Relaxed surfaces of Sc2Ge2O7 (Fd-3m)

Miller indices refer to the conventional cell with roughly a = 9.6 Å. A slab's termination, or an adsorbate's site, needn't be the most stable one. Unless it was free, the lattice is the bulk crystal's, which may come from another functional.

A (331) slab (20 Ge, 70 O and 20 Sc atoms), relaxed in r2SCAN with the first 42 atoms held:
110
Lattice="6.7933 0 0 3.3967 14.8057 0 0 0 25.749" pbc="T T F"
O 5.095 5.441 10.946
Ge 3.397 4.675 11.127
Ge 6.793 4.675 11.127
Ge 5.095 12.078 11.127
Sc 8.492 12.078 11.127
O 1.698 3.909 11.307
O 3.689 10.977 11.687
O 6.501 10.977 11.687
O 5.095 1.572 11.858
O 1.698 1.169 11.953
Sc 0 0 12.229
Sc 3.397 0 12.229
O 3.104 6.167 12.219
O 7.086 6.167 12.219
Ge 1.698 7.403 12.229
Sc 5.095 7.403 12.229
O 3.104 8.639 12.238
O 7.086 8.639 12.238
O 8.492 13.637 12.504
O 5.095 13.234 12.599
O 3.689 3.829 12.77
O 6.501 3.829 12.77
O 8.492 10.896 13.15
Sc 1.698 2.727 13.331
Ge 5.095 2.727 13.331
Ge 3.397 10.13 13.331
Ge 6.793 10.13 13.331
O 5.095 9.364 13.511
O 3.689 1.626 13.891
O 6.501 1.626 13.891
O 1.698 7.026 14.062
O 5.095 6.624 14.157
Sc 3.397 5.455 14.433
Sc 6.793 5.455 14.433
O 3.689 11.622 14.423
O 6.501 11.622 14.423
Ge 5.095 12.858 14.433
Sc 8.492 12.858 14.433
O 3.689 14.094 14.442
O 6.501 14.094 14.442
O 1.698 4.286 14.708
O 5.095 3.883 14.803
O 1.698 5.37 7.435
O 5.095 5.13 7.634
O 3.571 10.322 7.691
O 6.619 10.322 7.691
O 3.718 12.724 7.715
O 6.472 12.724 7.715
Ge 5.095 11.362 7.885
Sc 8.492 11.446 7.862
Sc 3.393 4.046 8.046
Sc 6.797 4.046 8.046
O 5.095 2.522 8.069
O 1.698 2.846 8.151
O 3.241 7.704 8.373
O 6.949 7.704 8.373
Ge 1.698 6.664 8.75
O 1.698 0.001 8.766
Sc 5.095 6.632 8.893
O 8.492 13.368 8.933
Ge 3.479 13.99 8.971
Ge 6.711 13.99 8.971
O 3.073 5.526 9.53
O 7.117 5.526 9.53
O 5.095 10.995 9.637
Sc 3.375 9.241 9.702
Sc 6.815 9.241 9.702
O 8.492 10.612 9.676
Ge 5.095 1.994 9.813
O 3.717 0.727 9.868
O 6.473 0.727 9.868
Sc 1.698 1.951 9.852
O 3.685 3.173 10.08
O 6.505 3.173 10.08
O 8.492 7.803 10.341
O 5.095 8.241 10.325
O 3.664 13.197 10.591
O 6.526 13.197 10.591
O 3.128 9.237 14.964
O 7.062 9.237 14.964
O 1.698 1.53 15.425
Sc 5.095 8.403 15.374
Ge 3.398 0.702 15.593
Ge 6.792 0.702 15.593
Ge 8.492 8.296 15.615
O 8.492 14.799 15.793
O 3.202 7.079 16.197
O 6.988 7.079 16.197
O 5.095 12.372 16.201
O 8.492 12.098 16.289
Sc 1.698 3.231 16.509
Ge 5.095 3.415 16.525
O 3.692 2.282 16.623
O 6.498 2.282 16.623
Sc 3.411 10.881 16.644
Sc 6.779 10.881 16.644
O 5.095 9.745 16.83
O 3.624 4.601 16.962
O 6.566 4.601 16.962
O 8.492 9.486 17.035
O 3.733 14.61 17.208
O 6.457 14.61 17.208
Sc 8.492 13.515 17.612
Ge 3.407 6.221 17.74
Ge 6.783 6.221 17.74
Ge 5.095 13.363 17.656
O 3.562 12.384 18.233
O 6.628 12.384 18.233
O 1.698 6.067 18.429
O 5.095 6.552 18.387

A (100) slab (12 Ge, 42 O and 12 Sc atoms), relaxed in r2SCAN:
66
Lattice="6.7933 0 0 0 6.7933 0 0 0 29.3108" pbc="T T F"
O 0.17 1.924 6.687
O 3.226 1.924 6.687
Ge 1.698 1.502 7.269
Sc 5.095 1.808 7.491
O 5.095 0.34 8.695
O 1.698 0.536 8.661
O 0.224 4.865 8.719
O 3.173 4.865 8.719
O 5.095 3.108 9.013
Ge 3.445 3.547 9.847
Ge 6.745 3.547 9.847
Sc 3.422 6.491 9.781
Sc 6.768 6.491 9.781
O 1.698 3.001 10.118
O 3.672 2.036 10.958
O 6.518 2.036 10.958
O 1.698 6.72 11.119
O 3.642 4.734 11.179
O 6.548 4.734 11.179
O 5.095 6.753 11.448
Sc 1.698 1.777 11.958
Ge 5.095 1.697 12.168
Ge 5.095 5.105 12.34
Sc 1.698 5.279 12.523
O 5.095 3.393 13.062
O 3.7 1.425 13.419
O 6.49 1.425 13.419
O 1.698 3.377 13.389
O 3.685 5.441 13.48
O 6.505 5.441 13.48
O 1.698 0.028 13.926
Ge 0 0.063 14.655
Ge 3.397 0.063 14.655
Sc 0 3.252 14.655
Sc 3.397 3.252 14.655
O 5.095 0.028 15.384
O 0.289 5.441 15.831
O 3.108 5.441 15.831
O 0.303 1.425 15.891
O 3.094 1.425 15.891
O 5.095 3.377 15.922
O 1.698 3.393 16.248
Sc 5.095 5.279 16.788
Ge 1.698 5.105 16.971
Ge 1.698 1.697 17.143
Sc 5.095 1.777 17.353
O 1.698 6.753 17.863
O 0.246 4.734 18.132
O 3.151 4.734 18.132
O 5.095 6.72 18.191
O 0.276 2.036 18.353
O 3.121 2.036 18.353
O 5.095 3.001 19.193
Ge 0.049 3.547 19.464
Ge 3.348 3.547 19.464
Sc 0.026 6.491 19.53
Sc 3.371 6.491 19.53
O 1.698 3.108 20.298
O 1.698 0.34 20.616
O 5.095 0.536 20.65
O 3.62 4.865 20.592
O 6.57 4.865 20.592
Sc 1.698 1.808 21.819
Ge 5.095 1.502 22.042
O 3.567 1.924 22.624
O 6.623 1.924 22.624

A (331) slab (20 Ge, 70 O and 20 Sc atoms), relaxed in r2SCAN with the first 44 atoms held:
110
Lattice="6.7933 0 0 3.3967 14.8057 0 0 0 25.8253" pbc="T T F"
O 1.698 1.545 10.851
Ge 3.397 0.779 11.032
Ge 6.793 0.779 11.032
Sc 5.095 8.182 11.032
Ge 8.492 8.182 11.032
O 5.095 0.013 11.212
O 3.104 7.08 11.592
O 7.086 7.08 11.592
O 5.095 12.481 11.763
O 8.492 12.078 11.858
O 3.689 2.271 12.124
O 6.501 2.271 12.124
Sc 1.698 3.507 12.134
Ge 5.095 3.507 12.134
O 3.689 4.743 12.143
O 6.501 4.743 12.143
Sc 3.397 10.909 12.134
Sc 6.793 10.909 12.134
O 5.095 9.741 12.409
O 8.492 9.338 12.504
O 3.689 14.739 12.675
O 6.501 14.739 12.675
O 5.095 7 13.055
Ge 3.397 6.234 13.236
Ge 6.793 6.234 13.236
Ge 5.095 13.637 13.236
Sc 8.492 13.637 13.236
O 1.698 5.468 13.416
O 3.689 12.535 13.796
O 6.501 12.535 13.796
O 5.095 3.13 13.967
O 1.698 2.727 14.062
Sc 3.397 1.558 14.338
Sc 6.793 1.558 14.338
O 3.104 7.725 14.328
O 7.086 7.725 14.328
Sc 5.095 8.961 14.338
Ge 8.492 8.961 14.338
O 3.104 10.197 14.347
O 7.086 10.197 14.347
O 5.095 0.39 14.613
O 5.095 14.792 14.708
O 3.689 5.388 14.879
O 6.501 5.388 14.879
O 1.698 1.134 7.506
O 3.222 6.407 7.602
O 6.968 6.407 7.602
O 3.056 8.817 7.591
O 7.134 8.817 7.591
Sc 5.095 7.549 7.746
Ge 8.492 7.445 7.778
O 8.492 13.932 8.021
O 5.095 13.31 8.059
Sc 3.571 14.713 8.051
Sc 6.619 14.713 8.051
O 3.593 3.766 8.255
O 6.597 3.766 8.255
O 8.492 10.959 8.612
O 5.095 9.561 8.698
Sc 1.698 2.753 8.751
Ge 3.302 10.088 8.838
Ge 6.888 10.088 8.838
Ge 5.095 2.908 8.889
O 3.784 1.549 9.3
O 6.406 1.549 9.3
O 1.698 7.06 9.538
O 5.095 6.74 9.557
Sc 3.381 5.431 9.666
Sc 6.809 5.431 9.666
O 3.679 11.627 9.788
O 6.511 11.627 9.788
Sc 8.492 12.858 9.838
Ge 5.095 12.803 9.898
O 3.707 14.054 10.006
O 6.483 14.054 10.006
O 1.698 4.331 10.142
O 5.095 3.986 10.294
O 3.134 9.27 10.431
O 7.056 9.27 10.431
O 8.492 12.446 15.252
Sc 1.698 4.518 15.436
Ge 3.385 11.669 15.531
Ge 6.805 11.669 15.531
Ge 5.095 4.491 15.661
O 5.095 10.963 15.682
O 8.492 8.534 16.103
O 5.095 8.307 16.191
O 3.62 3.456 16.272
O 6.57 3.456 16.272
O 3.498 0.926 16.37
O 6.692 0.926 16.37
Sc 8.492 14.255 16.385
O 3.656 13.253 16.5
O 6.534 13.253 16.5
Sc 3.397 7.054 16.61
Sc 6.793 7.054 16.61
Ge 5.095 14.357 16.577
O 1.698 5.954 16.754
O 5.095 5.798 16.985
O 3.063 10.752 17.116
O 7.127 10.752 17.116
Sc 5.095 9.718 17.519
Ge 3.373 2.22 17.556
Ge 6.817 2.22 17.556
Ge 8.492 9.512 17.569
O 1.698 2.95 17.908
O 1.698 0.405 18.095
O 3.223 8.543 18.151
O 6.967 8.543 18.151
O 5.095 2.081 18.33

A (110) slab (12 Ge, 42 O and 12 Sc atoms), relaxed in r2SCAN with the first 22 atoms held:
66
Lattice="6.7933 0 0 0 9.6072 0 0 0 23.6843" pbc="T T F"
O 3.689 3.603 10.847
O 6.501 3.603 10.847
O 0.293 6.004 10.847
O 3.104 6.004 10.847
Sc 1.698 2.402 11.139
Ge 5.095 2.402 11.139
Ge 1.698 7.205 11.139
Sc 5.095 7.205 11.139
O 3.689 1.201 11.432
O 6.501 1.201 11.432
O 0.293 8.406 11.432
O 3.104 8.406 11.432
Ge 0 0 12.838
Ge 3.397 0 12.838
O 1.698 0.787 12.838
O 5.095 3.189 12.838
O 1.698 3.603 12.838
Sc 0 4.804 12.838
Sc 3.397 4.804 12.838
O 5.095 6.004 12.838
O 1.698 6.418 12.838
O 5.095 8.82 12.838
O 3.589 1.301 7.393
O 6.601 1.301 7.393
O 0.193 8.306 7.393
O 3.204 8.306 7.393
Ge 5.095 2.315 7.857
Sc 1.698 2.497 7.863
Sc 5.095 7.11 7.863
Ge 1.698 7.292 7.857
O 3.737 3.575 8.042
O 6.453 3.575 8.042
O 0.34 6.032 8.042
O 3.056 6.032 8.042
Sc 0 0 9.048
Sc 3.397 0 9.048
O 1.698 1.245 9.389
O 1.698 3.992 9.429
Ge 0 4.804 9.375
Ge 3.397 4.804 9.375
O 5.095 5.616 9.429
O 5.095 8.362 9.389
O 5.095 1.514 9.46
O 1.698 8.093 9.46
O 3.685 1.198 14.223
O 6.505 1.198 14.223
O 0.288 8.409 14.223
O 3.109 8.409 14.223
Sc 1.698 2.189 14.439
Sc 5.095 7.418 14.439
Ge 5.095 2.329 14.659
Ge 1.698 7.279 14.659
O 3.575 3.53 14.962
O 6.615 3.53 14.962
O 0.179 6.077 14.962
O 3.218 6.077 14.962
Sc 0 0 16.023
Sc 3.397 0 16.023
O 1.698 1.184 16.125
O 5.095 8.423 16.125
Ge 0 4.804 16.188
Ge 3.397 4.804 16.188
O 5.095 1.476 16.284
O 1.698 8.132 16.284
O 1.698 4.611 16.878
O 5.095 4.997 16.878

A (111) slab (8 Ge, 28 O and 8 Sc atoms), relaxed in r2SCAN with the first 19 atoms held:
44
Lattice="6.7933 0 0 -3.3967 5.8832 0 0 0 24.6068" pbc="T T F"
O 5.095 0.981 9.984
Sc 0 0 10.678
Sc 3.397 0 10.678
Sc -1.698 2.942 10.678
Ge 1.698 2.942 10.678
O -1.698 4.903 11.371
O 0.293 2.13 11.61
O 3.104 2.13 11.61
O 1.698 4.565 11.61
O 3.689 0.169 12.997
O 6.501 0.169 12.997
O 5.095 2.604 12.997
Ge 0 1.961 13.451
Ge 3.397 1.961 13.451
Sc -1.698 4.903 13.451
Ge 1.698 4.903 13.451
O 1.698 1.318 13.905
O 0.293 3.753 13.905
O 3.104 3.753 13.905
O 0.298 2.133 7.299
O 3.098 2.133 7.299
O 1.698 4.558 7.299
Sc 5.095 0.981 7.864
Ge 1.698 1.059 7.876
Ge 0.068 3.883 7.876
Ge 3.329 3.883 7.876
O -1.698 3.278 8.021
O -3.105 5.715 8.021
O -0.291 5.715 8.021
O 1.698 1.3 9.667
O 0.277 3.762 9.667
O 3.12 3.762 9.667
O -0.329 1.771 15.243
O 3.725 1.771 15.243
O 1.698 5.282 15.243
O -1.698 4.903 15.381
Sc 1.698 0.986 16.246
Sc 0.005 3.919 16.246
Sc 3.392 3.919 16.246
Ge 5.095 0.981 16.353
O 1.698 2.942 16.773
O 3.546 0.086 17.078
O 6.644 0.086 17.078
O 5.095 2.769 17.078

A (111) slab (24 Ge, 84 O and 24 Sc atoms), relaxed in r2SCAN with the first 57 atoms held:
132
Lattice="11.7664 0 0 5.8832 10.19 0 0 0 25.9934" pbc="T T F"
Ge 3.922 0 11.156
Ge 9.805 0 11.156
Sc 0.981 1.698 11.156
Ge 6.864 1.698 11.156
Ge 3.922 3.397 11.156
Ge 9.805 3.397 11.156
Sc 6.864 5.095 11.156
Ge 12.747 5.095 11.156
Ge 3.922 6.793 11.156
Ge 9.805 6.793 11.156
Ge 6.864 8.492 11.156
Sc 12.747 8.492 11.156
O 5.714 0.293 11.61
O 3.28 1.698 11.61
O 5.714 3.104 11.61
O 11.597 3.689 11.61
O 9.163 5.095 11.61
O 11.597 6.501 11.61
O 5.714 7.086 11.61
O 15.046 8.492 11.61
O 5.714 9.897 11.61
O 9.636 0.293 12.997
O 7.202 1.698 12.997
O 9.636 3.104 12.997
O 3.753 3.689 12.997
O 13.085 5.095 12.997
O 3.753 6.501 12.997
O 9.636 7.086 12.997
O 7.202 8.492 12.997
O 9.636 9.897 12.997
O 0.981 1.698 13.236
O 6.864 5.095 13.236
O 12.747 8.492 13.236
Sc 0 0 13.929
Sc 5.883 0 13.929
Sc 2.942 1.698 13.929
Ge 8.825 1.698 13.929
Sc 5.883 3.397 13.929
Sc 11.766 3.397 13.929
Ge 2.942 5.095 13.929
Sc 8.825 5.095 13.929
Sc 5.883 6.793 13.929
Sc 11.766 6.793 13.929
Ge 8.825 8.492 13.929
Sc 14.708 8.492 13.929
O 4.903 1.698 14.622
O 10.786 5.095 14.622
O 4.903 8.492 14.622
O 8.013 0.293 14.861
O 10.448 1.698 14.861
O 8.013 3.104 14.861
O 2.13 3.689 14.861
O 4.565 5.095 14.861
O 13.896 6.501 14.861
O 8.013 7.086 14.861
O 10.448 8.492 14.861
O 8.013 9.897 14.861
O 11.705 3.575 7.501
O 9.016 5.066 7.505
O 11.651 6.649 7.503
O 5.762 6.944 7.505
O 14.893 8.527 7.501
O 5.816 10.018 7.503
O 8.941 1.7 7.817
O 14.651 5.197 7.817
O 8.768 8.393 7.821
Ge 10.789 5.096 8.186
Ge 16.668 8.495 8.186
Ge 4.902 1.698 8.319
Sc 10.909 1.704 8.318
Sc 7.785 6.69 8.328
Sc 13.671 6.903 8.318
Sc 8.172 3.428 8.542
Sc 13.544 3.665 8.543
Sc 4.766 5.394 8.542
Sc 10.65 8.196 8.542
Sc 7.657 9.924 8.542
Sc 14.051 10.166 8.543
O 1.143 1.7 9.108
O 6.781 4.952 9.097
O 12.667 8.634 9.108
O 4.087 0.286 9.245
O 6.534 1.691 9.241
O 4.081 3.108 9.241
O 10.034 3.718 9.354
O 12.356 5.124 9.356
O 9.983 6.439 9.355
O 15.852 7.152 9.354
O 6.468 8.468 9.355
O 15.909 9.866 9.356
O 8.03 0.307 10.737
O 10.474 1.697 10.74
O 8.033 3.082 10.728
O 13.901 3.711 10.737
O 4.536 5.101 10.728
O 13.882 6.523 10.74
O 8.003 7.069 10.721
O 10.428 8.487 10.735
O 8.02 9.877 10.735
O 5.991 3.583 16.055
O 8.515 5.085 16.227
O 6.029 6.52 16.227
O 11.92 0.406 16.467
O 2.543 1.684 16.47
O 11.94 3.122 16.497
O 12.041 7.129 16.467
O 14.384 8.505 16.497
O 11.953 9.838 16.47
Ge 7.896 0.076 16.648
Ge 13.767 3.479 16.648
Ge 10.72 8.48 16.637
Ge 7.867 10.127 16.637
Ge 10.664 1.739 16.659
Sc 4.978 1.829 16.72
Sc 10.564 5.118 16.736
Ge 13.824 6.708 16.659
Sc 5.034 8.311 16.736
Ge 7.765 3.424 16.767
Ge 4.966 5.04 16.767
Ge 7.835 6.777 16.993
O 7.151 1.653 17.133
O 3.74 3.623 17.133
O 9.761 7.048 17.08
O 7.106 8.581 17.08
O 9.612 3.134 17.213
O 3.791 6.494 17.213
O 9.611 9.853 17.2
O 9.59 0.376 17.257
O 13.18 5.096 17.257
O 7.027 3.917 18.375
O 5.762 4.647 18.375
O 7.684 6.515 18.631

A (100) slab (24 Ge, 84 O and 24 Sc atoms), relaxed in r2SCAN with the first 58 atoms held:
132
Lattice="9.6072 0 0 0 9.6072 0 0 0 29.3108" pbc="T T F"
O 8.406 1.201 11.84
O 3.603 6.004 11.84
O 1.201 0.787 12.254
O 6.004 1.615 12.254
O 1.201 3.603 12.254
O 4.017 3.603 12.254
O 7.992 3.603 12.254
O 6.004 5.591 12.254
O 1.201 6.418 12.254
O 3.189 8.406 12.254
O 6.004 8.406 12.254
O 8.82 8.406 12.254
O 3.603 1.201 12.667
O 8.406 6.004 12.667
Ge 2.402 0 13.454
Sc 7.205 0 13.454
Sc 0 2.402 13.454
Ge 4.804 2.402 13.454
Sc 2.402 4.804 13.454
Ge 7.205 4.804 13.454
Ge 0 7.205 13.454
Sc 4.804 7.205 13.454
O 6.004 3.603 14.242
O 1.201 8.406 14.242
O 1.615 1.201 14.655
O 5.591 1.201 14.655
O 8.406 1.201 14.655
O 3.603 3.189 14.655
O 8.406 4.017 14.655
O 0.787 6.004 14.655
O 3.603 6.004 14.655
O 6.418 6.004 14.655
O 8.406 7.992 14.655
O 3.603 8.82 14.655
O 1.201 3.603 15.069
O 6.004 8.406 15.069
Sc 0 0 15.856
Ge 4.804 0 15.856
Ge 2.402 2.402 15.856
Sc 7.205 2.402 15.856
Ge 0 4.804 15.856
Sc 4.804 4.804 15.856
Sc 2.402 7.205 15.856
Ge 7.205 7.205 15.856
O 3.603 1.201 16.643
O 8.406 6.004 16.643
O 6.004 0.787 17.057
O 1.201 1.615 17.057
O 3.189 3.603 17.057
O 6.004 3.603 17.057
O 8.82 3.603 17.057
O 1.201 5.591 17.057
O 6.004 6.418 17.057
O 1.201 8.406 17.057
O 4.017 8.406 17.057
O 7.992 8.406 17.057
O 8.406 1.201 17.471
O 3.603 6.004 17.471
O 0.824 1.886 7.341
O 1.577 5.32 7.341
O 3.844 3.323 7.396
O 8.165 3.883 7.396
O 1.201 8.406 7.513
O 7.807 1.056 7.641
O 4.202 6.15 7.641
Ge 8.96 2.426 8.021
Ge 3.049 4.779 8.021
O 6.004 8.406 7.982
Sc 1.691 0.414 8.341
Sc 0.711 6.791 8.341
Ge 4.926 7.235 8.754
Ge 7.083 9.577 8.754
Sc 4.664 2.522 8.94
Sc 7.345 4.683 8.94
O 1.201 3.603 9.646
O 3.365 1.239 9.728
O 8.23 2.947 9.685
O 3.779 4.258 9.685
O 8.644 5.966 9.728
O 6.061 1.003 9.79
O 0.481 1.13 9.798
O 1.921 6.076 9.798
O 5.948 6.202 9.79
O 3.915 8.092 9.902
O 8.094 8.72 9.902
O 6.004 3.603 10.309
O 1.201 8.406 10.302
Sc 1.973 2.318 10.831
Sc 0.429 4.888 10.831
Ge 2.416 7.256 11.033
Ge 9.593 9.556 11.033
Ge 7.238 2.403 11.125
Ge 4.771 4.802 11.125
Sc 4.592 0.117 11.178
Sc 7.417 7.088 11.178
Sc 4.592 2.285 18.133
Sc 7.417 4.921 18.133
Ge 4.771 7.207 18.186
Ge 7.238 9.606 18.186
Ge 9.593 2.453 18.278
Ge 2.416 4.753 18.278
Sc 1.973 0.084 18.479
Sc 0.429 7.121 18.479
O 1.201 3.603 19.008
O 6.004 8.406 19.002
O 8.094 3.289 19.409
O 3.915 3.917 19.409
O 0.481 1.272 19.513
O 6.061 1.399 19.521
O 5.948 5.807 19.521
O 1.921 5.933 19.513
O 3.365 1.162 19.583
O 8.644 6.043 19.583
O 3.779 7.751 19.626
O 8.23 9.062 19.626
O 1.201 8.406 19.665
Sc 7.345 7.326 20.371
Sc 4.664 9.487 20.371
Ge 7.083 2.432 20.557
Ge 4.926 4.774 20.557
Sc 1.691 1.988 20.97
Sc 0.711 5.218 20.97
O 6.004 3.603 21.328
Ge 3.049 7.23 21.29
Ge 8.96 9.583 21.29
O 7.807 1.346 21.67
O 4.202 5.859 21.67
O 1.201 3.603 21.798
O 8.165 8.126 21.914
O 3.844 8.686 21.914
O 0.824 0.516 21.97
O 1.577 6.689 21.97
